Relaxed surfaces of SrNd3Os4Si12 (Imm2)

Miller indices refer to the conventional cell with roughly a = 12.0 Å, b = 6.0 Å, c = 9.9 Å. A slab's termination, or an adsorbate's site, needn't be the most stable one. Unless it was free, the lattice is the bulk crystal's, which may come from another functional.

A (210) slab (15 Nd, 20 Os, 60 Si and 5 Sr atoms), relaxed in r2SCAN:
100
Lattice="9.9521 0 0 0 17.0209 0 0 0 24.1387" pbc="T T F"
Sr 5.12 14.898 7.619
Si 7.733 0.062 7.836
Si 2.603 4.301 7.815
Si 2.649 8.494 7.777
Si 2.54 12.735 7.82
Si 7.733 12.74 7.838
Si 2.544 0.051 7.857
Os 1.538 2.189 7.869
Si 9.12 2.162 7.872
Si 7.662 4.256 7.86
Os 1.543 6.398 7.857
Si 9.089 6.368 7.886
Si 7.653 8.519 7.861
Os 1.556 10.604 7.861
Si 9.123 10.656 7.872
Os 1.569 14.902 7.871
Si 9.154 14.897 7.874
Nd 5.012 2.17 8.024
Nd 5.043 6.399 8.021
Nd 5.04 10.621 8.017
Os 6.533 0.013 9.899
Si 2.566 2.157 9.927
Si 2.567 6.338 9.926
Si 2.581 10.706 9.925
Si 4.172 12.804 9.922
Os 6.53 12.772 9.91
Si 2.587 14.894 9.937
Si 4.161 16.99 9.905
Nd 0.02 0.021 9.98
Si 7.615 2.144 9.969
Nd 0.008 4.272 9.977
Si 4.158 4.289 9.979
Os 6.522 4.272 9.976
Si 7.607 6.388 10.025
Sr 0.106 8.517 9.956
Si 4.177 8.508 9.985
Os 6.531 8.518 9.978
Si 7.617 10.65 10.002
Nd 0.016 12.765 9.99
Si 7.599 14.904 9.982
Si 2.617 12.78 12.026
Si 7.565 12.774 12.036
Nd 4.957 14.909 12.024
Si 7.562 16.989 12.036
Si 2.603 0.003 12.083
Os 1.564 2.138 12.069
Sr 5.016 2.138 12.069
Si 9.178 2.138 12.069
Si 2.603 4.273 12.056
Si 7.562 4.309 12.102
Os 1.561 6.394 12.078
Nd 4.957 6.389 12.115
Si 9.175 6.394 12.083
Si 2.617 8.518 12.113
Si 7.565 8.523 12.103
Os 1.58 10.649 12.069
Nd 4.959 10.649 12.069
Si 9.173 10.649 12.069
Os 1.561 14.904 12.06
Si 9.175 14.903 12.055
Nd 0.016 8.532 14.149
Si 7.617 10.647 14.137
Si 7.607 14.909 14.114
Nd 0.008 0.005 14.162
Os 6.522 0.005 14.163
Si 2.566 2.119 14.212
Si 7.615 2.132 14.169
Nd 0.02 4.256 14.159
Si 4.161 4.307 14.233
Os 6.533 4.264 14.239
Si 2.587 6.403 14.202
Si 7.599 6.394 14.157
Si 4.172 8.494 14.217
Os 6.53 8.525 14.229
Si 2.581 10.591 14.213
Sr 0.106 12.781 14.183
Si 4.177 12.789 14.154
Os 6.531 12.78 14.161
Si 2.567 14.96 14.213
Si 4.158 17.008 14.16
Nd 5.012 2.106 16.115
Nd 5.04 10.676 16.121
Nd 5.043 14.899 16.118
Si 7.662 0.021 16.279
Os 1.538 2.088 16.27
Si 9.12 2.114 16.267
Si 2.544 4.225 16.282
Si 7.733 4.215 16.303
Os 1.569 6.396 16.268
Si 9.154 6.401 16.265
Si 2.54 8.563 16.319
Si 7.733 8.557 16.301
Si 9.123 10.642 16.267
Os 1.556 10.694 16.278
Si 7.653 12.779 16.277
Os 1.543 14.9 16.282
Si 9.089 14.93 16.253
Si 2.603 16.997 16.324
Si 2.649 12.804 16.362
Sr 5.12 6.399 16.519

A (011) slab (6 Nd, 8 Os, 24 Si and 2 Sr atoms), relaxed in r2SCAN with the first 20 atoms held:
40
Lattice="8.3667 0 0 -0.2814 8.3619 0 0 0 24.4635" pbc="T T F"
Si 0.339 0.351 10.345
Si 4.366 4.515 10.331
Nd 6.99 2.917 10.739
Nd 2.68 7.085 10.739
Si 3.966 1.955 10.79
Si 1.821 4.03 10.79
Si 8.03 6.085 10.839
Si 5.812 8.231 10.839
Os 1.724 1.783 11.55
Os 5.769 5.967 11.552
Si 5.462 1.299 12.911
Si 1.115 5.503 12.911
Nd 7.791 8.058 13.312
Si 2.871 0.823 13.393
Si 0.726 2.898 13.393
Sr 3.8 3.93 13.357
Si 6.974 4.993 13.351
Si 4.755 7.138 13.351
Os 6.849 2.746 14.124
Os 2.514 6.937 14.124
Si 7.562 3.464 7.852
Si 3.208 7.674 7.852
Sr 5.978 6.182 8.035
Si 7.249 1.023 8.301
Nd 1.884 1.949 8.309
Si 5.065 3.09 8.311
Si 2.918 5.166 8.311
Si 0.778 7.279 8.301
Os 4.948 0.798 8.936
Os 0.631 4.972 8.936
Si 2.216 2.292 15.687
Si 6.232 6.446 15.668
Nd 4.93 0.785 15.752
Si 8.139 1.719 15.777
Si 5.77 3.991 15.8
Nd 0.618 4.953 15.752
Si 3.794 5.901 15.8
Si 1.445 8.192 15.777
Os 7.685 7.947 16.589
Os 3.652 3.777 16.663

A (100) slab (6 Nd, 8 Os, 24 Si and 2 Sr atoms), relaxed in r2SCAN with the first 16 atoms held:
40
Lattice="6.0208 0 0 0 9.9521 0 0 0 27.4985" pbc="T T F"
Nd 0 0.007 12.232
Si 3.01 0.763 12.232
Os 0 3.407 12.232
Sr 3.01 4.896 12.232
Si 0 5.766 12.232
Os 3.01 8.387 12.232
Si 1.489 7.341 13.724
Si 4.532 7.341 13.724
Si 1.468 2.358 13.775
Si 4.553 2.358 13.775
Nd 3.01 0.001 15.248
Si 0 0.78 15.223
Os 3.01 3.414 15.247
Nd 0 4.977 15.23
Os 0 8.39 15.232
Si 3.01 5.756 15.255
Si 1.826 7.262 8.23
Si 4.194 7.262 8.23
Si 3.01 5.232 8.427
Os 0 8.418 9.146
Os 3.01 3.075 9.196
Si 0 0.799 9.275
Nd 0 4.908 9.338
Nd 3.01 9.935 9.308
Si 1.416 2.342 10.664
Si 4.605 2.342 10.664
Si 1.356 7.414 10.862
Si 4.665 7.414 10.862
Si 1.349 2.431 16.581
Si 4.672 2.431 16.581
Si 1.451 7.319 16.755
Si 4.57 7.319 16.755
Nd 3.01 5.007 18.157
Si 0 5.771 18.159
Os 3.01 8.105 18.228
Os 0 3.442 18.293
Sr 0 9.74 18.404
Si 3.01 0.301 19.081
Si 1.832 2.323 19.224
Si 4.188 2.323 19.224

A (211) slab (9 Nd, 12 Os, 36 Si and 3 Sr atoms), relaxed in r2SCAN with the first 20 atoms held:
60
Lattice="8.3667 0 0 -3.7526 11.0096 0 0 0 26.2654" pbc="T T F"
Si 2.059 0.784 11.68
Si 5.388 3.606 11.677
Si 0.235 6.342 11.678
Si 3.452 9.067 11.673
Si 4.672 1.077 12.305
Si -0.472 3.837 12.309
Si 2.78 6.6 12.294
Si -2.324 9.35 12.288
Os 0.928 2.197 13.224
Os 4.183 4.946 13.222
Os -0.938 7.705 13.214
Os 2.304 10.454 13.221
Si 8.299 0.095 13.65
Si 6.444 5.572 13.585
Si 1.306 8.336 13.614
Si 3.169 2.85 13.684
Nd 6.205 2.562 14.559
Nd 1.094 5.313 14.555
Sr 4.38 8.006 14.593
Nd -0.796 10.813 14.567
Si 6.406 2.258 7.894
Si 1.295 5.064 7.89
Si 4.584 7.804 7.903
Si -0.552 10.541 7.898
Si 0.517 2.608 8.382
Si 3.846 5.425 8.372
Si -1.303 8.136 8.374
Si 1.928 10.88 8.361
Os 1.971 0.949 9.31
Os 5.227 3.717 9.31
Os 0.099 6.472 9.321
Os 3.351 9.229 9.309
Si 4.252 1.563 9.712
Si -0.884 4.338 9.752
Si 2.37 7.097 9.752
Si -2.762 9.845 9.774
Nd 7.288 1.272 10.747
Sr 2.218 3.97 10.73
Nd 0.301 9.538 10.733
Nd 5.406 6.79 10.756
Si 1.002 2.095 15.588
Si 4.189 4.84 15.58
Si -0.84 7.683 15.576
Si 2.357 10.388 15.576
Si -1.487 5.066 16.127
Si 1.728 7.838 16.146
Si 3.574 2.315 16.177
Si -3.365 10.628 16.186
Os 4.969 0.724 17.138
Os -0.13 3.472 17.138
Os 3.107 6.243 17.158
Os -2.039 8.962 17.161
Si 0.194 9.626 17.53
Si 7.156 1.421 17.588
Si 2.087 4.168 17.553
Si 5.292 6.937 17.768
Nd 5.197 3.801 18.163
Nd 0.058 6.504 18.175
Nd 3.264 9.296 18.171
Sr 1.944 1 18.503

A (201) slab (12 Nd, 16 Os, 48 Si and 4 Sr atoms), relaxed in r2SCAN with the first 40 atoms held:
80
Lattice="6.0208 0 0 0 23.257 0 0 0 24.4735" pbc="T T F"
Si 3.01 4.178 10.334
Si 3.01 21.638 10.343
Si 3.01 9.986 10.357
Si 3.01 15.824 10.362
Nd 0 9.339 10.748
Nd 0 15.144 10.743
Si 1.521 0.5 10.805
Si 4.5 0.5 10.805
Nd 0 3.525 10.759
Si 1.489 6.327 10.825
Si 4.532 6.327 10.825
Si 1.542 17.923 10.785
Si 4.478 17.923 10.785
Sr 0 20.893 10.793
Si 1.468 12.15 10.852
Si 4.553 12.15 10.852
Os 3.01 2.178 11.553
Os 3.01 7.994 11.561
Os 3.01 13.815 11.566
Os 3.01 19.619 11.563
Si 0 5.751 12.917
Si 0 11.548 12.908
Si 0 17.356 12.931
Si 0 23.194 12.936
Nd 3.01 10.895 13.333
Nd 3.01 16.709 13.322
Nd 3.01 22.514 13.317
Si 1.468 2.036 13.359
Si 4.553 2.036 13.359
Sr 3.01 5.006 13.367
Si 1.489 7.87 13.379
Si 4.532 7.87 13.379
Si 1.521 13.697 13.399
Si 4.5 13.697 13.399
Si 1.542 19.519 13.426
Si 4.478 19.519 13.426
Os 0 3.732 14.137
Os 0 9.548 14.127
Os 0 15.363 14.135
Os 0 21.184 14.14
Si 0 2.717 7.848
Si 0 20.179 7.825
Si 0 8.512 7.857
Si 0 14.356 7.878
Sr 3.01 13.472 8.062
Nd 3.01 1.965 8.294
Si 1.558 4.72 8.314
Si 4.463 4.72 8.314
Nd 3.01 7.75 8.328
Si 1.476 10.485 8.293
Si 4.545 10.485 8.293
Si 1.551 16.394 8.348
Si 4.469 16.394 8.348
Nd 3.01 19.418 8.312
Si 1.596 22.219 8.316
Si 4.424 22.219 8.316
Os 0 0.643 8.931
Os 0 6.438 8.929
Os 0 18.114 8.929
Os 0 12.256 8.953
Si 3.01 13.098 15.596
Si 3.01 18.935 15.644
Si 3.01 1.499 15.691
Nd 0 0.684 15.785
Si 1.621 3.584 15.821
Si 4.4 3.584 15.821
Nd 0 6.478 15.761
Si 3.01 7.275 15.753
Si 1.658 9.359 15.763
Si 4.363 9.359 15.763
Si 1.668 15.214 15.77
Si 4.352 15.214 15.77
Nd 0 18.114 15.769
Si 1.64 21.037 15.798
Si 4.381 21.037 15.798
Sr 0 12.27 16.043
Os 3.01 11.016 16.585
Os 3.01 16.869 16.607
Os 3.01 22.675 16.612
Os 3.01 5.19 16.683

A (310) slab (12 Nd, 16 Os, 48 Si and 4 Sr atoms), relaxed in r2SCAN with the first 30 atoms held:
80
Lattice="9.9521 0 0 -4.976 10.8508 0 0 0 28.4534" pbc="T T F"
Os -3.414 9.18 11.938
Nd -0.001 9.179 11.94
Si 4.196 9.175 11.945
Si 2.618 7.15 12.337
Si -2.365 7.104 12.368
Sr 0.08 5.011 12.766
Si 4.213 5.011 12.766
Os 6.542 5.011 12.766
Si 2.618 2.872 13.196
Si 7.587 2.918 13.165
Nd -0.001 0.844 13.593
Si 4.196 0.848 13.587
Os 6.538 0.843 13.594
Si -2.365 9.583 14.019
Si 2.618 9.594 13.964
Si -0.79 7.517 14.435
Os 1.569 7.517 14.435
Nd 4.969 7.517 14.435
Si 2.618 5.44 14.905
Si -2.365 5.45 14.851
Si -0.78 3.335 15.283
Os 1.562 3.34 15.275
Nd 4.975 3.339 15.277
Si 2.611 1.265 15.705
Si 7.594 1.311 15.674
Os -3.411 10.022 16.104
Sr 0.08 10.022 16.104
Si 4.213 10.022 16.104
Si -2.365 7.929 16.502
Si 2.618 7.883 16.533
Si 4.171 8.019 7.843
Os -3.441 8.062 7.901
Nd -0.108 8.305 8.02
Si -2.328 6.091 8.175
Si 2.673 6.152 8.204
Si 4.107 4.144 8.644
Os 6.481 4.138 8.656
Nd 0.056 4.189 8.809
Si 2.717 2.148 9.039
Si 7.548 2.092 9.024
Sr -4.887 10.827 9.216
Os 6.497 0.022 9.433
Si 4.159 0.124 9.403
Si 2.569 8.774 9.661
Si -2.439 8.81 9.821
Si -0.787 6.65 10.329
Nd 5.055 6.644 10.322
Os 1.559 6.685 10.275
Si 7.547 4.515 10.677
Si 2.655 4.605 10.727
Si -0.805 2.444 11.1
Os 1.562 2.512 11.103
Nd 4.981 2.511 11.148
Si 7.551 0.414 11.488
Si 2.622 0.427 11.553
Nd -0.013 5.852 16.884
Si 4.187 5.838 16.964
Os 6.534 5.854 16.958
Si 7.61 3.76 17.284
Si 2.572 3.753 17.363
Nd 0.041 1.694 17.706
Si 4.164 1.72 17.766
Os 6.535 1.693 17.771
Si -2.391 10.504 18.151
Si 2.66 10.477 18.204
Nd 5.033 8.394 18.534
Si -0.673 8.21 18.66
Os 1.668 8.309 18.673
Si 2.56 6.137 18.843
Si -2.269 6.379 18.99
Os 1.539 4.109 19.406
Si -0.826 4.189 19.388
Sr 5.138 4.203 19.591
Si 2.589 2.067 19.826
Si 7.739 2.131 19.792
Nd -0.005 10.825 20.059
Si 9.207 0.184 20.183
Os -3.395 10.833 20.191
Si -2.323 8.76 20.304
Si 2.628 9.341 20.515

A (301) slab (9 Nd, 12 Os, 36 Si and 3 Sr atoms), relaxed in r2SCAN with the first 24 atoms held:
60
Lattice="6.0208 0 0 3.0104 16.0943 0 0 0 26.7129" pbc="T T F"
Os 3.01 0.796 11.514
Si 1.468 5.012 11.479
Si 4.553 5.012 11.479
Si 3.01 8.717 11.583
Nd 6.021 7.985 11.85
Si 4.478 10.722 12.336
Si 7.563 10.722 12.336
Os 3.01 6.541 12.45
Si 3.01 14.459 12.494
Sr 6.021 13.652 12.819
Si 1.489 0.383 13.289
Si 4.532 0.383 13.289
Si 6.021 4.089 13.412
Os 3.01 12.271 13.375
Nd 3.01 3.376 13.727
Si 1.521 6.131 14.241
Si 4.5 6.131 14.241
Os 6.021 1.92 14.296
Si 6.021 9.819 14.363
Nd 3.01 9.117 14.646
Os 6.021 7.659 15.234
Si 4.478 11.875 15.199
Si 7.563 11.875 15.199
Si 6.021 15.58 15.302
Si 6.021 1.975 7.98
Si 4.835 14.506 8.039
Si 7.206 14.506 8.039
Nd 3.01 1.215 8.284
Os 3.01 15.856 8.637
Si 1.471 3.813 8.723
Si 4.549 3.813 8.723
Sr 3.01 6.774 8.942
Si 6.021 7.661 8.892
Os 6.021 5.436 9.635
Si 6.021 13.205 9.637
Si 4.457 9.569 9.669
Si 7.585 9.569 9.669
Nd 3.01 12.652 10.008
Si 4.436 15.42 10.547
Si 7.605 15.42 10.547
Si 3.01 2.966 10.648
Os 6.021 11.092 10.551
Nd 6.021 2.24 11.027
Nd 3.01 14.854 15.508
Si 1.49 1.526 16.095
Si 4.531 1.526 16.095
Os 6.021 13.404 16.19
Si 3.01 5.185 16.396
Sr 6.021 4.388 16.66
Si 1.685 7.258 16.823
Si 4.336 7.258 16.823
Os 3.01 2.947 17.061
Nd 6.021 10.111 17.284
Si 3.01 10.989 17.29
Si 4.381 13.087 17.822
Si 7.661 13.087 17.822
Os 3.01 8.79 17.915
Si 6.021 0.684 17.986
Nd 6.021 15.947 18.183
Os 3.01 14.659 18.787

A (213) slab (12 Nd, 16 Os, 48 Si and 4 Sr atoms), relaxed in r2SCAN with the first 32 atoms held:
80
Lattice="8.3667 0 0 -4.0513 16.4648 0 0 0 26.0898" pbc="T T F"
Si 1.8 8.313 11.749
Si 8.03 0.151 11.755
Si 0.726 4.235 11.752
Si 2.87 12.395 11.757
Os 5.769 0.69 12.237
Os 6.849 4.811 12.228
Os -0.442 8.923 12.234
Os 0.629 13.035 12.234
Nd 4.824 7.531 12.311
Nd -2.46 11.653 12.302
Nd -1.372 15.774 12.302
Sr 3.8 3.407 12.371
Si 1.115 1.902 13.007
Si 6.974 2.575 13.031
Si 2.2 6.029 12.993
Si -0.345 6.695 13.047
Si 3.296 10.152 12.993
Si 4.373 14.257 13.014
Si 0.705 10.825 13.071
Si 1.76 14.942 13.097
Si 4.755 0.902 14.373
Si 5.864 5.122 14.371
Si -1.44 9.207 14.369
Si -0.367 13.284 14.365
Os 4.683 9.782 14.844
Nd 7.791 0.16 14.918
Os 2.514 1.542 14.851
Nd 0.513 4.28 14.919
Os 3.603 5.661 14.853
Nd 2.658 12.502 14.927
Os -2.609 13.894 14.85
Sr 1.634 8.379 14.987
Si 0.221 4.091 7.822
Si 1.47 8.708 7.791
Si 0.823 1.896 8.326
Si 3.049 10.338 8.294
Si 4.004 3.446 9.221
Si 5.118 7.431 9.229
Si -2.177 11.672 9.193
Si -1.14 15.671 9.233
Os 1.73 3.894 9.618
Os 2.855 8.13 9.599
Os 3.917 12.056 9.624
Sr 1.99 14.87 9.552
Os -3.344 16.413 9.626
Nd -0.283 6.702 9.657
Nd 6.765 2.613 9.88
Nd 0.596 10.865 9.898
Si 4.273 0.992 10.409
Si 5.397 5.264 10.412
Si 2.89 5.864 10.424
Si -1.896 9.267 10.409
Si -0.805 13.483 10.408
Si -3.282 14.076 10.356
Si 1.852 1.74 10.609
Si 3.982 9.939 10.601
Si 4.956 7.508 15.5
Si -2.311 11.619 15.472
Si -1.249 15.735 15.5
Si 3.834 3.396 15.56
Si 6.299 2.754 15.658
Si -0.984 6.862 15.684
Si 0.084 11.039 15.725
Si 1.145 15.059 15.708
Si 1.313 1.85 16.726
Si 2.377 5.943 16.727
Si 3.488 10.134 16.725
Si 4.55 14.225 16.714
Nd 4.599 0.994 17.346
Nd -1.603 9.228 17.338
Nd 5.658 5.106 17.356
Os 7.684 2.382 17.522
Os 0.396 6.492 17.56
Os 1.493 10.602 17.564
Os 2.573 14.755 17.553
Sr -0.669 13.4 17.665
Si 0.026 4.386 18.339
Si 2.242 12.628 18.289
Si 7.308 0.299 18.384
Si 1.074 8.513 18.403

A (310) slab (24 Nd, 32 Os, 96 Si and 8 Sr atoms), relaxed in r2SCAN:
160
Lattice="9.9521 0 0 0 21.7017 0 0 0 28.8697" pbc="T T F"
Si 9.178 18.871 7.862
Os 1.55 18.958 7.895
Nd 4.888 19.132 8.052
Si 2.614 16.971 8.225
Si 7.657 17.027 8.238
Si 2.603 5.679 8.331
Si 7.606 6.283 8.588
Si 4.231 4.008 8.672
Os 6.543 4.209 8.698
Os 1.519 14.993 8.697
Si 9.088 15.014 8.668
Nd 9.9 4.202 8.813
Nd 5.053 15.083 8.831
Si 2.685 12.999 8.995
Si 2.709 2.12 9.056
Si 7.459 2.073 9.05
Si 7.734 12.991 9.057
Sr 5.163 10.858 9.25
Sr 0.069 21.69 9.223
Si 4.138 0.085 9.446
Si 9.137 10.928 9.445
Os 1.55 11.009 9.471
Os 6.472 21.684 9.455
Si 7.582 19.616 9.709
Si 7.674 8.658 9.84
Si 2.525 19.662 9.842
Si 2.527 8.941 9.989
Os 1.668 6.745 10.157
Si 9.286 6.856 10.175
Nd 5.022 6.652 10.332
Os 6.53 17.546 10.311
Nd 0.063 17.5 10.356
Si 4.177 17.514 10.383
Si 2.639 4.561 10.642
Si 2.583 15.427 10.709
Si 7.521 4.483 10.754
Si 7.637 15.476 10.761
Si 9.115 2.45 11.122
Os 1.533 2.501 11.103
Si 4.191 13.321 11.101
Os 6.555 13.371 11.101
Nd 4.968 2.486 11.184
Nd 0.059 13.385 11.16
Si 7.533 0.426 11.494
Si 2.58 11.292 11.523
Si 2.609 0.432 11.563
Si 7.612 11.29 11.569
Si 4.19 9.232 11.87
Os 6.535 9.193 11.871
Nd 9.936 9.218 11.94
Os 1.541 20.049 11.95
Si 9.152 20.052 11.907
Nd 4.971 20.038 11.983
Si 2.619 7.226 12.284
Si 7.602 7.121 12.358
Si 2.604 17.973 12.409
Si 7.604 18.007 12.368
Sr 0.08 5.041 12.718
Si 4.186 5.018 12.739
Os 6.531 5.031 12.796
Os 1.58 15.864 12.816
Sr 5.047 15.856 12.82
Si 9.194 15.869 12.801
Si 2.587 2.85 13.189
Si 7.573 2.929 13.222
Si 7.622 13.727 13.188
Si 2.62 13.782 13.237
Si 4.195 0.819 13.619
Os 6.529 0.833 13.609
Nd 9.912 0.84 13.611
Os 1.574 11.699 13.614
Nd 4.965 11.695 13.588
Si 9.181 11.709 13.588
Si 2.624 9.607 13.961
Si 7.597 9.587 13.961
Si 2.657 20.422 14.013
Si 7.574 20.442 13.996
Os 1.584 7.527 14.396
Nd 4.958 7.538 14.402
Si 9.18 7.522 14.391
Nd 9.934 18.347 14.468
Si 4.204 18.362 14.479
Os 6.56 18.357 14.474
Si 2.598 5.442 14.874
Si 7.633 5.462 14.857
Si 2.621 16.297 14.909
Si 7.6 16.278 14.908
Os 1.553 3.35 15.261
Nd 4.936 3.343 15.259
Si 9.171 3.364 15.25
Si 4.205 14.175 15.282
Os 6.55 14.186 15.256
Nd 9.941 14.19 15.282
Si 2.597 1.254 15.648
Si 7.596 12.103 15.633
Si 7.564 1.332 15.68
Si 2.646 12.158 15.681
Sr 0.071 10.028 16.049
Si 4.218 10.015 16.068
Os 6.556 10.021 16.053
Os 1.555 20.853 16.074
Si 9.162 20.866 16.131
Sr 5.056 20.843 16.152
Si 2.627 7.877 16.501
Si 7.58 7.911 16.46
Si 2.626 18.764 16.512
Si 7.595 18.658 16.586
Os 6.517 5.836 16.92
Nd 9.947 5.846 16.887
Nd 4.96 16.666 16.93
Si 4.176 5.832 16.962
Os 1.559 16.691 16.998
Si 9.166 16.653 17
Si 7.585 3.75 17.306
Si 2.636 14.595 17.3
Si 7.556 14.592 17.347
Si 2.557 3.756 17.376
Si 4.139 1.733 17.748
Nd 9.944 1.697 17.685
Nd 5.035 12.5 17.71
Os 6.509 1.682 17.767
Os 1.579 12.513 17.769
Si 9.167 12.563 17.768
Si 2.661 10.409 18.109
Si 2.545 21.401 18.116
Si 7.559 10.457 18.16
Si 7.615 21.324 18.228
Nd 5.039 8.385 18.513
Si 9.153 8.371 18.487
Nd 0.046 19.232 18.538
Os 1.554 8.339 18.559
Si 4.31 19.029 18.695
Os 6.644 19.139 18.713
Si 7.503 16.944 18.881
Si 7.501 6.222 19.028
Si 2.698 17.227 19.03
Si 2.606 6.268 19.16
Si 9.114 4.097 19.423
Os 1.495 4.2 19.415
Os 6.526 14.875 19.399
Si 4.161 14.957 19.425
Sr 5.045 4.195 19.647
Sr 0.187 15.027 19.62
Si 2.483 2.11 19.82
Si 7.685 2.062 19.814
Si 2.758 12.894 19.813
Si 7.661 12.886 19.875
Nd 0.077 10.801 20.039
Nd 4.924 21.682 20.057
Si 9.207 0.174 20.197
Si 4.112 10.871 20.202
Os 6.495 10.891 20.173
Os 1.567 21.676 20.172
Si 2.63 19.602 20.282
Si 7.58 20.206 20.539
Si 2.681 8.857 20.631
Si 7.59 8.913 20.645
Nd 9.864 6.752 20.818
Os 6.526 6.927 20.975
Si 4.202 7.014 21.008
